Relaxed point defects in NbLi3Zn4S8 (P-4)

Each is one defect in a periodic cell, named by the atoms that it adds and removes. Nearby atoms may have rearranged, and its site needn't be the most stable one. Unless it was free, the lattice is the bulk crystal's, which may come from another functional.

One interstitial Cu atom (CuLi12Nb4S32Zn16, net moment 1 μB), relaxed in r2SCAN with the lattice free:
65
Lattice="11.0115 0.0066 0 0.0066 10.9935 0 -16.5074 16.4804 10.8269" pbc="T T T"
S 4.128 4.219 1.309
S 1.394 6.726 1.307
S 6.909 6.72 1.327
S -1.379 9.761 1.307
S 4.117 9.772 1.327
S 6.899 12.273 1.309
S -1.31 4.17 1.376
S 1.325 12.316 1.376
Cu 0.011 13.74 2.648
Li 0.008 8.243 2.707
Li 5.513 8.246 2.745
Li 5.517 13.743 2.731
Zn 2.789 5.497 2.839
Zn -2.774 10.989 2.839
Zn -2.731 5.47 2.9
Zn 2.746 11.016 2.9
S -1.384 6.889 4.035
S 1.399 9.598 4.035
S -1.363 12.398 3.999
S 1.384 15.082 3.999
S 4.113 6.858 4.053
S -4.098 9.628 4.053
S 4.144 12.369 4.05
S -4.123 15.111 4.05
Li 0.011 13.74 5.306
Zn -2.756 8.242 5.372
Zn 2.772 8.245 5.372
Zn 0.004 10.888 5.361
Zn -5.494 10.979 5.381
Zn -8.15 13.736 5.378
Zn -2.84 13.737 5.378
Zn -5.496 16.494 5.381
Zn 0.017 16.592 5.361
S -9.66 12.401 6.679
S -4.119 12.363 6.719
S -6.87 15.11 6.719
S -1.33 15.072 6.679
S -9.603 17.868 6.7
S -4.106 17.864 6.691
S -6.877 20.602 6.691
S -1.38 20.599 6.7
Zn -5.492 19.233 7.837
Zn -5.495 13.737 7.889
Zn -10.997 19.23 7.859
Zn -11.001 13.733 8.028
Li -8.248 16.484 8.041
Li -2.741 16.477 8.01
Li -8.242 21.99 8.01
Li -2.736 21.982 8.041
S -12.252 17.861 9.429
S -6.742 17.883 9.443
S -9.742 20.599 9.429
S -4.241 20.584 9.443
S -9.732 15.103 9.482
S -4.249 15.125 9.473
S -6.734 23.341 9.473
S -12.263 23.357 9.482
Nb -11.01 16.5 10.804
Nb -5.496 16.526 10.809
Li -13.762 19.211 10.796
Li -8.232 19.249 10.796
Nb -5.487 21.941 10.809
Nb -10.985 21.96 10.804
Li -13.757 24.744 10.821
Li -8.231 24.709 10.821
